Relaxed surfaces of Lu6Ge4O17 (P2/c)

Miller indices refer to the conventional cell with roughly a = 10.9 Å, b = 6.9 Å, c = 10.5 Å, beta = 111.7°. A slab's termination, or an adsorbate's site, needn't be the most stable one. Unless it was free, the lattice is the bulk crystal's, which may come from another functional.

A (10-2) slab (16 Ge, 24 Lu and 68 O atoms), relaxed in RPBE with the first 76 atoms held:
108
Lattice="7.0099 0 0 0 20.815 0 0 0 26.2344" pbc="T T F"
O 0.783 7.486 6.322
O 6.227 17.893 6.322
O 4.795 7.234 6.631
O 2.215 17.641 6.631
Lu 2.744 6.963 7.027
Lu 4.266 17.371 7.027
O 2.662 1.195 7.147
O 4.348 11.602 7.147
O 5.745 1.06 7.331
O 1.265 11.467 7.331
Ge 6.392 7.373 7.379
Ge 0.618 17.78 7.379
Lu 0.746 0.525 7.817
Lu 6.264 10.932 7.817
O 2.922 5.077 7.921
O 4.088 15.484 7.921
Ge 4.149 1.104 8.089
Ge 2.861 11.511 8.089
O 6.584 5.957 8.509
O 6.247 8.873 8.453
O 0.426 16.365 8.509
O 0.763 19.28 8.453
Lu 4.877 4.5 8.751
Lu 2.133 14.907 8.751
O 2.099 7.435 9.039
O 4.911 17.842 9.039
O 3.227 10.043 9.118
O 3.783 20.45 9.118
O 4.237 2.46 9.287
O 2.772 12.868 9.287
Lu 1.558 5.332 9.647
Lu 5.452 15.739 9.647
O 0.067 3.667 9.772
O 6.943 14.074 9.772
O 0.92 0.873 9.914
O 6.089 11.281 9.914
Ge 2.468 8.791 10.122
Ge 4.542 19.199 10.122
O 3.904 4.874 10.545
O 3.106 15.282 10.545
Lu 5.876 9.053 10.682
Lu 1.134 19.46 10.682
Ge 0.419 2.31 10.871
Ge 6.59 12.718 10.871
O 3.832 8.279 11.139
O 1.068 9.254 11.095
O 3.178 18.686 11.139
O 5.942 19.662 11.095
Lu 3.965 2.728 11.518
Lu 3.045 13.135 11.518
O 1.759 6.144 11.806
O 6.058 7.06 11.793
O 5.251 16.551 11.806
O 0.952 17.468 11.793
O 6.058 1.949 11.941
O 1.759 2.865 11.929
O 0.952 12.357 11.941
O 5.251 13.273 11.929
Lu 3.965 6.281 12.216
Lu 3.045 16.689 12.216
O 3.832 0.73 12.595
O 5.942 10.162 12.639
O 3.178 11.138 12.595
O 1.068 20.57 12.639
Ge 0.419 6.699 12.863
Ge 6.59 17.106 12.863
Lu 1.134 10.364 13.053
Lu 5.876 20.771 13.053
O 3.904 4.135 13.189
O 3.106 14.542 13.189
Ge 2.468 0.218 13.613
Ge 4.542 10.625 13.613
O 0.92 8.136 13.821
O 6.089 18.544 13.821
O 0.067 5.342 13.962
O 6.943 15.75 13.962
Lu 1.558 3.677 14.088
Lu 5.447 14.084 14.09
O 4.235 6.548 14.448
O 2.771 16.958 14.446
O 3.782 9.373 14.615
O 3.226 19.785 14.621
O 2.097 1.574 14.694
O 4.906 11.982 14.697
Lu 4.877 4.51 14.983
Lu 2.126 14.919 14.979
O 6.583 3.052 15.228
O 0.423 13.458 15.226
O 6.247 0.136 15.281
O 0.757 10.545 15.284
Ge 4.147 7.905 15.645
Ge 2.86 18.313 15.646
O 2.922 3.931 15.814
O 4.08 14.34 15.814
Lu 0.745 8.484 15.917
Lu 6.263 18.891 15.918
Ge 6.391 1.635 16.356
O 5.743 7.948 16.403
Ge 0.612 12.045 16.359
O 1.264 18.355 16.404
O 2.661 7.815 16.587
O 4.347 18.22 16.586
Lu 2.744 2.043 16.707
Lu 4.257 12.456 16.71
O 4.794 1.771 17.105
O 2.207 12.18 17.111
O 0.783 1.522 17.412
O 6.219 11.94 17.414

A (111) slab (24 Ge, 36 Lu and 102 O atoms), relaxed in r2SCAN:
162
Lattice="12.5697 0 0 0.3973 12.8686 0 0 0 28.6513" pbc="T T F"
O 10.421 2.712 7.655
O 12.053 7.637 7.97
O 4.101 5.574 8.24
Ge 9.028 2.254 8.527
O 12.596 12.575 8.524
O 2.499 0.28 8.638
O 8.612 0.556 8.706
O 4.252 2.611 8.748
O 7.69 3.384 8.705
O 5.914 8.018 8.746
O 6.252 11.093 8.706
Lu 7.464 9.414 8.772
Lu 11.864 3.783 8.919
Lu 5.524 4.203 8.94
Ge 10.713 7.092 8.871
O 9.338 8.173 8.912
O 1.267 4.7 8.98
O 10.24 5.407 9.021
Lu 10.699 11.905 8.987
O 2.614 9.921 9.121
Lu 4.092 11.483 9.114
Ge 2.688 5.704 9.222
Ge 0.943 0.522 9.341
Lu 0.73 8.903 9.253
O 0.467 2.192 9.707
O 2.165 7.308 9.717
O 8.836 10.78 9.843
O 11.542 10.168 9.906
Lu 7.361 12.407 10.084
O 6.75 5.617 10.16
O 4.916 0.227 10.258
Ge 4.266 1.821 10.263
O 9.802 2.628 10.254
Ge 6.241 7.286 10.26
Lu 8.602 4.604 10.431
O 11.331 7.416 10.629
O 3.268 5.005 10.784
O 11.056 12.736 10.894
O 5.591 2.931 10.96
O 12.045 4.551 11.035
O 7.473 8.392 10.955
Lu 3.202 8.815 10.979
Lu 9.787 9.165 10.958
O 1.55 12.634 10.962
O 4.256 10.694 11.12
Lu 1.529 3.661 11.186
Ge 9.734 1.252 11.398
O 2.928 2.004 11.357
O 1.141 9.362 11.424
O 4.993 7.448 11.475
O 8.095 0.744 11.598
Lu 12.623 11.244 11.578
Ge 11.332 5.967 11.728
O 9.604 5.784 11.947
O 6.813 11.635 12.146
O 7.872 3.756 12.314
Ge 5.143 11.268 12.51
Ge 6.237 3.184 12.607
O 0.529 2.342 12.748
Lu 3.866 5.955 12.687
Lu 1.972 0.662 12.792
O 11.448 9.808 12.847
O 10.247 1.63 13.007
O 2.688 7.78 12.978
O 8.883 9.261 12.99
O 2.222 4.572 13.202
O 12.073 6.505 13.192
Lu 0.635 8.326 13.313
Lu 6.818 8.351 13.264
O 4.247 12.53 13.318
O 5.351 4.492 13.365
O 5.143 9.791 13.475
O 0.816 12.092 13.453
Lu 7.57 0.008 13.611
O 6.113 1.72 13.572
Ge 11.644 2.477 13.663
Lu 8.925 4.998 13.915
O 11.013 4.071 13.96
Ge 10.102 10.064 13.982
O 9.75 11.765 14.179
O 7.654 6.667 14.276
O 4.981 7.094 14.375
O 2.885 1.996 14.473
Ge 2.533 3.697 14.669
Lu 3.71 8.763 14.737
O 1.622 9.69 14.692
Lu 4.668 0.884 15.041
Ge 0.991 11.285 14.988
O 6.522 12.041 15.079
O 11.819 1.669 15.198
O 7.493 3.97 15.177
O 8.388 1.231 15.333
Lu 12 5.436 15.338
O 7.284 9.269 15.286
Lu 5.817 5.41 15.387
O 10.413 9.189 15.45
O 0.562 7.256 15.459
O 2.388 12.131 15.645
O 3.752 4.5 15.662
O 9.947 5.982 15.673
O 1.187 3.953 15.804
Lu 10.266 0.23 15.859
O 12.106 11.419 15.903
Lu 8.769 7.806 15.965
Ge 6.398 10.577 16.044
Ge 7.493 2.494 16.141
O 4.763 10.005 16.337
O 5.822 2.126 16.506
O 3.031 7.977 16.705
Ge 1.303 7.794 16.924
O 4.143 0.149 17.054
Lu 12.582 2.517 17.073
O 11.495 4.399 17.227
O 7.642 6.313 17.176
O 9.708 11.757 17.295
Ge 2.901 12.509 17.253
O 8.38 3.067 17.531
Lu 11.106 10.1 17.466
O 0.591 9.211 17.617
O 11.086 1.127 17.689
Lu 2.848 4.596 17.694
Lu 9.434 4.946 17.672
O 5.162 5.369 17.696
O 7.044 10.83 17.691
O 1.58 1.025 17.757
O 9.368 8.756 17.867
O 1.304 6.345 18.022
Lu 4.033 9.157 18.22
O 7.322 0.665 18.394
Ge 6.394 6.475 18.391
O 2.834 11.133 18.397
Ge 8.369 11.941 18.388
O 5.885 8.144 18.491
Lu 5.274 1.354 18.568
O 1.093 3.593 18.745
O 3.799 2.981 18.808
O 10.47 6.453 18.934
O 12.169 11.569 18.945
Ge 11.295 0.371 19.31
Lu 11.905 4.858 19.399
Ge 9.947 8.057 19.429
Lu 8.543 2.278 19.537
O 10.021 3.84 19.53
O 2.395 8.354 19.63
Lu 1.936 1.856 19.664
O 3.297 5.588 19.74
O 11.368 9.061 19.671
Lu 7.111 9.558 19.712
Lu 0.771 9.978 19.732
Ge 1.922 6.669 19.781
O 3.626 0.336 19.945
O 6.383 2.669 19.945
Lu 5.171 4.347 19.879
O 6.721 5.743 19.905
O 4.945 10.377 19.946
O 8.383 11.15 19.904
O 9.739 0.613 20.013
O 0.039 1.186 20.128
Ge 3.607 11.507 20.125
O 8.534 8.188 20.411
O 0.582 6.124 20.682
O 2.215 11.049 20.997

A (110) slab (16 Ge, 24 Lu and 68 O atoms), relaxed in r2SCAN:
108
Lattice="10.5277 0 0 -4.0057 12.2357 0 0 0 26.3603" pbc="T T F"
O -1.202 6.316 7.586
O 1.115 7.972 7.926
O 3.917 9.861 7.857
O 3.697 1.009 7.953
O 0.995 2.923 8.309
Ge 7.789 6.076 8.257
O 6.541 7.215 8.423
O 9.198 1 8.539
O -3.132 10.565 8.483
Ge -0.053 7.111 8.793
Lu 2.15 9.649 8.821
Lu 5.178 11.127 8.814
Ge 4.512 2.137 8.938
O 4.232 3.875 8.863
Lu 2.15 4.452 9.034
O 7.188 4.647 8.963
Ge -0.065 1.923 9.245
Lu -1.465 11.78 9.163
O 6.16 1.866 9.453
O 0.514 5.714 9.696
O -1.167 8.001 9.826
O 0.482 10.854 9.82
Lu 5.363 5.729 9.919
Lu 7.348 8.991 9.853
O 3.325 6.213 10.132
O 0.963 0.752 10.152
O 3.349 11.081 10.191
O 3.77 1.373 10.547
O -0.851 2.966 10.469
Lu 7.544 3.183 10.63
O 1.745 8.538 10.709
Lu 5.822 0.097 10.807
O 5.826 10.187 10.809
O 1.982 3.581 10.981
O -1.943 10.458 11.025
O 6.622 7.13 11.075
Ge 2.577 7.163 11.417
O 5.748 4.326 11.49
Lu -0.223 9.282 11.486
Lu 0.081 4.62 11.615
Ge 2.751 2.211 11.73
O 8.508 5.071 11.699
Lu -3.468 11.716 11.922
O 6.987 1.592 12.025
Lu 4.07 10.108 12.068
Ge 7.795 6.573 12.246
O 1.412 6.289 12.376
O 3.79 7.945 12.407
O 2.06 11.069 12.576
O 1.837 1.111 12.704
O -1.516 7.775 12.667
O 5.009 11.997 12.797
O 3.891 2.697 12.979
Ge 4.978 4.071 13.05
Ge 8.066 1.127 13.31
O 9.153 2.502 13.381
O 4.03 5.437 13.564
O 0.68 4.087 13.656
O 0.026 9.659 13.693
O 6.978 6.365 13.784
O 5.248 9.489 13.953
O -2.901 11.145 13.984
Ge 1.243 10.861 14.114
O 6.057 3.606 14.336
Lu 4.968 7.326 14.292
Lu 1.979 5.718 14.438
Ge -0.235 2.987 14.63
O 4.536 0.127 14.662
Lu 2.435 0.578 14.745
O 7.296 0.873 14.87
Lu -1.267 8.152 14.874
Ge 6.462 10.271 14.944
O 0.454 6.976 15.335
O 2.417 10.304 15.285
O 0.534 1.617 15.38
Lu 7.222 5.102 15.553
O 3.212 7.247 15.551
Lu 5.5 2.015 15.73
O 7.293 8.896 15.651
O 9.274 3.825 15.813
O 3.367 2.232 15.892
O 1.553 4.446 16.208
O 5.69 6.353 16.17
O 5.714 11.221 16.229
Lu 3.675 11.705 16.442
O -1.971 6.579 16.54
Lu 1.69 8.443 16.508
O -0.323 9.433 16.534
O -2.003 11.72 16.664
O 6.884 3.332 16.907
Ge 2.581 3.275 17.115
Lu -0.025 5.654 17.198
Lu 0.366 0.746 17.326
O 5.856 0.551 17.397
Ge 8.532 3.062 17.422
O 8.812 1.323 17.498
Lu 3.861 6.307 17.547
Lu 6.888 7.785 17.539
Ge -1.436 10.322 17.567
O 3.846 4.198 17.821
O 1.642 6.869 17.877
O 2.497 10.219 17.937
O 1.521 2.275 18.051
Ge 1.25 11.358 18.103
O -1.18 4.189 18.408
O -2.605 9.462 18.435
O 5.121 7.573 18.503
O -0.287 11.117 18.775

A (100) slab (32 Ge, 48 Lu and 136 O atoms), relaxed in r2SCAN:
216
Lattice="10.5277 0 0 0 13.7353 0 0 0 35.4932" pbc="T T F"
O 8.232 9.95 7.571
O 2.968 10.653 7.571
O 4.277 0.881 8.057
O 9.541 5.987 8.057
O 4.14 7.88 8.059
O 9.404 12.723 8.059
Lu 9.207 8.194 8.426
Lu 3.944 12.409 8.426
Lu 9.358 0.95 8.604
Lu 4.094 5.917 8.604
Ge 3.652 9.453 8.61
Ge 8.916 11.15 8.61
O 10.023 3.089 8.915
O 4.759 3.779 8.915
O 7.419 1.137 9.139
O 2.155 5.731 9.139
Ge 4.127 2.156 9.156
Ge 9.391 4.712 9.156
O 7.411 7.707 9.239
O 10.216 10.072 9.167
O 4.952 10.531 9.167
O 2.147 12.896 9.239
O 2.718 2.289 10.204
O 7.982 4.579 10.204
O 0.081 7.721 10.159
O 2.772 9.124 10.179
O 8.036 11.479 10.179
O 5.345 12.882 10.159
Ge 6.463 0.44 10.386
O 0.018 0.797 10.361
O 5.282 6.071 10.361
Ge 1.199 6.428 10.386
Ge 6.511 7.33 10.618
Ge 1.247 13.273 10.618
O 5.3 1.848 10.699
O 0.036 5.02 10.699
Lu 0.699 2.81 10.903
Lu 5.963 4.057 10.903
Lu 0.757 9.71 10.927
Lu 6.021 10.893 10.927
O 5.727 8.723 11.325
O 0.464 11.88 11.325
O 7.449 0.164 11.8
O 2.185 6.704 11.8
O 2.267 0.056 11.944
O 7.531 6.811 11.944
Lu 3.665 8.674 12.138
Lu 8.929 11.929 12.138
Lu 3.597 1.793 12.269
Lu 8.861 5.075 12.269
O 9.766 2.933 12.525
O 4.502 3.935 12.525
O 9.756 9.75 12.535
O 4.492 10.853 12.535
O 1.949 3.044 12.758
O 7.213 3.823 12.758
O 2.022 9.821 12.863
O 7.286 10.782 12.863
Lu 8.099 1.687 13.22
Lu 2.835 5.181 13.22
Lu 8.04 8.59 13.2
Lu 2.776 12.013 13.2
O 4.067 7.052 13.646
O 9.331 13.551 13.646
O 4.071 0.195 13.698
O 9.334 6.673 13.698
O 6.126 1.89 14.278
O 0.862 4.978 14.278
Lu 0.536 2.804 14.407
Lu 5.8 4.063 14.407
O 6.124 8.777 14.36
Lu 0.522 9.654 14.389
Lu 5.786 10.949 14.389
O 0.86 11.826 14.36
Ge 5.221 7.387 14.934
Ge 10.485 13.216 14.934
Ge 5.24 0.521 14.956
Ge 10.504 6.347 14.956
O 1.11 0.789 15.122
O 9.039 2.232 15.135
O 3.775 4.636 15.135
O 6.373 6.079 15.122
O 1.122 7.646 15.144
O 9.005 9.062 15.122
O 3.741 11.541 15.122
O 6.386 12.957 15.144
O 1.736 3.069 16.251
O 7 3.798 16.251
O 1.698 9.934 16.278
O 6.962 10.669 16.278
O 4.433 0.988 16.443
O 9.697 5.879 16.443
O 4.415 7.805 16.439
O 9.679 12.798 16.439
Ge 8.093 2.483 16.581
Ge 2.829 4.385 16.581
Ge 8.057 9.347 16.551
Ge 2.793 11.256 16.551
Lu 2.329 1.099 17.006
Lu 7.593 5.768 17.006
Lu 2.325 7.982 17.008
Lu 7.589 12.621 17.008
O 7.283 1.072 17.186
O 2.019 5.795 17.186
O 7.272 7.938 17.2
O 2.008 12.665 17.2
O 9.146 10.101 17.729
O 3.882 10.502 17.729
O 9.162 3.233 17.765
O 3.898 3.634 17.765
O 0.508 1.071 18.294
O 5.772 5.797 18.294
O 0.498 7.94 18.307
O 5.761 12.663 18.307
Lu 5.455 1.114 18.486
Lu 0.191 5.753 18.486
Lu 5.451 7.967 18.487
Lu 0.187 12.636 18.487
Ge 10.251 2.479 18.943
Ge 4.987 4.388 18.943
Ge 10.215 9.35 18.912
Ge 4.951 11.253 18.912
O 3.347 7.856 19.05
O 8.611 12.747 19.05
O 3.365 0.937 19.054
O 8.629 5.931 19.054
O 6.082 3.067 19.215
O 0.818 3.801 19.215
O 6.044 9.937 19.242
O 0.78 10.666 19.242
O 6.659 0.778 20.349
O 1.395 6.09 20.349
O 9.303 2.194 20.371
O 4.039 4.673 20.371
O 6.671 7.656 20.371
O 9.269 9.099 20.358
O 4.005 11.504 20.358
O 1.407 12.947 20.371
Ge 2.54 7.389 20.537
Ge 7.804 13.214 20.537
Ge 2.559 0.52 20.559
Ge 7.823 6.348 20.559
O 1.656 1.909 21.133
Lu 7.258 2.786 21.104
Lu 1.995 4.081 21.104
O 6.92 4.959 21.133
Lu 7.244 9.672 21.086
Lu 1.98 10.931 21.086
O 1.654 8.758 21.215
O 6.918 11.845 21.215
O 3.713 0.185 21.847
O 8.977 6.683 21.847
O 3.71 7.063 21.795
O 8.973 13.54 21.795
Lu 10.268 1.723 22.293
Lu 5.004 5.145 22.293
Lu 10.209 8.554 22.273
Lu 4.945 12.049 22.273
O 5.758 2.953 22.63
O 0.494 3.914 22.63
O 5.831 9.912 22.735
O 0.567 10.691 22.735
O 8.552 2.882 22.959
O 3.288 3.985 22.959
O 8.542 9.8 22.968
O 3.278 10.802 22.968
Lu 4.183 8.661 23.224
Lu 9.447 11.942 23.224
Lu 4.115 1.807 23.356
Lu 9.379 5.061 23.356
O 5.513 6.924 23.549
O 0.249 13.679 23.549
O 0.331 7.031 23.694
O 5.595 13.572 23.694
O 2.053 1.855 24.168
O 7.317 5.012 24.168
Lu 7.023 2.842 24.567
Lu 1.759 4.025 24.567
Lu 7.081 9.678 24.59
Lu 1.817 10.925 24.59
O 2.48 8.715 24.794
O 7.744 11.888 24.794
Ge 1.27 0.463 24.876
Ge 6.533 6.405 24.876
Ge 1.317 7.307 25.108
O 7.763 7.665 25.132
O 2.499 12.938 25.132
Ge 6.581 13.295 25.108
O 7.699 0.853 25.334
O 5.008 2.256 25.314
O 10.272 4.611 25.314
O 2.435 6.015 25.334
O 5.062 9.156 25.29
O 10.326 11.447 25.29
O 0.369 0.839 26.254
O 8.092 3.204 26.326
O 2.829 3.663 26.326
O 5.633 6.028 26.254
Ge 3.653 9.023 26.337
Ge 8.917 11.58 26.337
O 0.362 8.005 26.354
O 5.626 12.598 26.354
O 8.285 9.956 26.578
O 3.021 10.647 26.578
Ge 4.128 2.585 26.883
Ge 9.392 4.282 26.883
Lu 8.95 7.818 26.889
Lu 3.686 12.785 26.889
Lu 9.1 1.326 27.068
Lu 3.837 5.541 27.068
O 3.64 1.012 27.434
O 8.904 5.856 27.434
O 3.503 7.749 27.436
O 8.767 12.854 27.436
O 10.076 3.083 27.922
O 4.812 3.785 27.922

A (10-1) slab (16 Ge, 24 Lu and 68 O atoms), relaxed in r2SCAN:
108
Lattice="6.8676 0 0 0 12.0451 0 0 0 32.7076" pbc="T T F"
O 5.599 3.924 6.968
Ge 6.027 2.644 8.039
O 5.75 0.801 8.274
O 0.842 2.463 8.366
Lu 5.006 5.65 8.353
O 5.088 7.745 8.411
O 3.014 5.294 8.642
O 1.041 10.102 8.566
O 2.986 0.946 8.688
Lu 1.008 0.023 8.791
Lu 2.757 3.201 8.902
O 4.274 10.52 9.113
O 4.976 3.212 9.336
Ge 4.407 0.187 9.353
Ge 4.606 8.849 9.649
O 3.131 8.215 10.404
Lu 1.115 9.161 10.373
O 4.966 5.74 10.562
O 0.751 6.823 10.566
Lu 2.769 6.02 10.718
O 1.008 11.502 10.839
O 2.757 3.683 10.888
O 5.834 9.034 10.901
O 4.606 0.809 10.978
Lu 5.148 3.05 11.47
Ge 6.383 6.101 11.562
O 6.746 4.444 12.019
O 0.124 1.907 12.054
Ge 0.541 0.22 12.338
Lu 1.709 3.329 12.712
O 1.116 9.271 12.734
O 2.265 5.497 12.84
O 5.907 6.978 12.988
O 3.82 10.2 13.048
Lu 4.101 0.338 13.136
O 3.936 2.618 13.14
Lu 5.802 9.238 13.089
O 6.122 11.467 13.193
O 1.91 0.382 13.435
Ge 2.483 9.369 13.795
O 3.219 7.793 14.131
Ge 2.498 6.21 14.411
O 1.902 3.155 14.951
O 6.096 4.064 15.131
Lu 5.772 6.307 15.052
O 3.988 0.858 15.24
Lu 4.087 3.135 15.246
O 3.808 5.353 15.178
O 5.929 8.58 15.201
O 1.081 6.257 15.422
O 2.226 10.094 15.365
Lu 1.736 0.192 15.687
Ge 0.505 3.281 16.031
O 0.13 1.587 16.282
O 6.737 11.102 16.426
Ge 6.362 9.409 16.676
Lu 5.131 0.452 17.021
O 4.641 2.595 17.343
O 5.786 6.433 17.286
O 0.938 4.11 17.507
O 3.06 7.336 17.53
Lu 2.781 9.555 17.462
O 2.879 11.831 17.468
O 0.772 8.625 17.577
Lu 1.096 6.382 17.655
O 4.966 9.535 17.756
Ge 4.37 6.48 18.297
O 3.648 4.897 18.577
Ge 4.385 3.321 18.912
O 4.958 0.263 19.273
O 0.746 1.223 19.514
Lu 2.767 0.306 19.571
Lu 1.066 3.452 19.618
O 2.931 10.072 19.568
O 3.048 2.49 19.66
O 0.961 5.711 19.72
O 4.602 7.193 19.867
O 5.751 3.419 19.974
Lu 5.158 9.36 19.995
Ge 6.326 0.425 20.37
O 0.121 8.246 20.688
O 6.744 10.782 20.654
Ge 0.485 6.589 21.146
Lu 1.72 9.64 21.238
O 2.262 11.88 21.73
O 1.034 3.656 21.807
O 4.111 9.006 21.819
O 5.86 1.187 21.869
Lu 4.099 6.669 21.989
O 6.116 5.867 22.142
O 1.901 6.95 22.146
Lu 5.753 3.529 22.335
O 3.736 4.474 22.304
Ge 2.261 3.841 23.059
Ge 2.461 0.458 23.355
O 1.891 9.477 23.372
O 2.594 2.17 23.595
Lu 4.11 9.489 23.805
Lu 5.86 0.621 23.917
O 3.881 11.743 24.02
O 5.827 2.588 24.142
O 3.853 7.395 24.066
O 1.78 4.945 24.297
O 6.025 10.226 24.341
Lu 1.861 7.04 24.354
O 1.117 11.888 24.434
Ge 0.84 10.045 24.669
O 1.269 8.766 25.74

A (21-2) slab (24 Ge, 36 Lu and 102 O atoms), relaxed in r2SCAN with the first 60 atoms held:
162
Lattice="12.0451 0 0 -5.7004 16.34 0 0 0 27.3823" pbc="T T F"
O 4.074 16.291 11.471
Lu -0.045 0.232 11.662
O 5.482 12.565 11.722
O 0.863 9.548 11.94
Lu 0.045 5.541 12
O 2.271 5.822 12.191
Lu 3.334 12.836 12.198
O 9.814 5.523 12.271
O 6.03 8.942 12.277
O -2.794 13.552 12.322
Lu 8.84 1.688 12.489
O 6.572 1.832 12.49
O 11.045 1.945 12.628
Ge -3.003 9.199 12.954
O 8.195 10.719 13.018
O -0.58 15.288 13.027
O 3.722 10.892 13.064
Ge 0.209 13.73 13.056
O 3.713 3.411 13.25
Lu 5.99 10.952 13.194
Lu -2.805 15.578 13.204
Lu 5.861 3.956 13.3
O -5.081 15.339 13.332
O 3.165 8.192 13.441
Ge 0.153 8.915 13.396
O 0.057 7.181 13.482
O 1.898 13.878 13.51
Ge 3.059 6.439 13.622
O -1.425 9.687 13.581
O 7.297 5.581 13.707
O 4.748 5.964 13.675
O 1.425 1.859 13.801
Ge 8.986 5.107 13.76
O 8.881 3.354 13.941
O -0.057 4.365 13.901
O 4.447 14.008 13.872
Ge -0.153 2.631 13.986
Lu 6.185 7.59 14.082
O 8.332 8.135 14.132
O -0.62 12.547 14.05
Lu 6.056 0.593 14.188
Lu -2.895 12.307 14.179
O 8.323 0.654 14.319
Ge 6.136 14.155 14.326
O 3.85 0.826 14.365
Ge 3.003 2.346 14.428
O 6.924 12.598 14.356
O 1 9.6 14.754
O 5.473 9.714 14.892
Lu 3.205 9.857 14.893
O 6.015 2.604 15.105
O 2.231 6.023 15.111
O -2.907 14.334 15.06
O 9.775 5.724 15.191
Lu 3.01 15.05 15.185
O 11.183 1.998 15.442
Lu -0.045 6.005 15.382
Lu 0.045 11.314 15.72
O 0.863 15.321 15.66
O 2.271 11.595 15.911
O 0.387 2.376 7.708
O 1.039 7.343 7.938
Lu 0.14 0.289 8.343
O 4.347 16.03 8.515
O 2.21 0.112 8.587
O 6.925 3.176 8.682
Lu 3.005 7.217 8.821
O 0.968 12.619 8.787
O 10.319 3.717 8.943
Lu 3.11 12.464 8.927
O 5.229 12.519 8.889
Ge -0.076 3.074 9.216
Ge 8.599 3.582 9.248
O 8.248 5.32 9.179
O 3.888 5.439 9.349
O -0.758 9.41 9.269
Ge 0.187 7.897 9.356
Lu 6.019 5.089 9.524
O 7.16 9.335 9.499
O -1.777 13.936 9.561
Lu -2.942 10.092 9.729
Lu 0.267 14.511 9.737
Ge 3.178 0.576 9.919
Ge 3.402 15.781 9.929
O 1.712 16.311 9.865
O 4.866 0.044 9.989
O -0.156 1.509 10.035
O 3.702 2.283 10.047
O 4.424 8.464 9.989
O -4.18 12.294 10.063
Ge 6.214 13.135 10.176
O 6.439 14.872 10.16
O -0.824 6.768 10.279
O 1.759 7.993 10.272
Lu 0.352 11.199 10.347
O 3.061 14.024 10.275
Lu 6.112 1.816 10.362
O 0.834 4.119 10.374
O 2.638 11.217 10.52
Lu 9.058 6.576 10.639
O 6.756 6.82 10.631
Ge 6.117 8.457 10.561
Ge -2.648 13.017 10.686
O 8.363 2.805 10.773
O -1.786 11.449 10.78
Lu 3.181 4.08 10.964
O 5.468 4.029 11.174
O -2.902 8.638 11.302
O 2.281 0.253 11.423
O 0.424 13.129 11.413
Lu 3.013 9.342 11.559
Lu 9.032 2.203 15.824
O -2.281 11.293 15.959
O 5.921 14.757 15.97
O 2.902 2.908 16.08
O 6.577 7.517 16.208
Lu 8.864 7.466 16.418
O 1.786 0.097 16.602
O 3.682 8.741 16.61
Lu 2.987 4.969 16.743
Ge -3.052 14.868 16.696
Ge 5.928 3.089 16.822
O 5.289 4.725 16.752
O 9.407 0.329 16.862
Lu 11.693 0.346 17.035
O -0.834 7.427 17.009
Lu 5.933 9.73 17.02
O 10.286 3.553 17.111
O 0.824 4.778 17.103
O 3.284 13.861 17.107
O -0.094 13.013 17.222
Ge 0.131 14.75 17.206
O 8.344 9.263 17.335
O 0.156 10.037 17.347
O -1.52 15.592 17.319
O 7.621 3.081 17.393
O 7.179 11.501 17.394
Ge -3.178 10.97 17.463
O 4.633 11.575 17.517
Ge 2.943 12.105 17.453
Lu 6.078 13.375 17.645
Lu 2.942 1.453 17.653
O -3.923 13.949 17.821
O 4.885 2.211 17.883
Lu 6.026 6.456 17.859
Ge -0.187 3.649 18.026
O 8.158 6.107 18.034
O 0.758 2.136 18.114
Ge 3.446 7.963 18.134
O 3.798 6.226 18.203
Ge 0.076 8.472 18.167
O 1.726 7.829 18.44
O 1.116 15.367 18.493
Lu 3.235 15.422 18.456
Lu 9.04 4.329 18.561
O 5.377 15.266 18.595
O 5.12 8.369 18.7
O -2.21 11.434 18.795
O 1.998 11.856 18.868
Lu -0.14 11.257 19.04
O -1.039 4.203 19.444
O -0.387 9.17 19.674
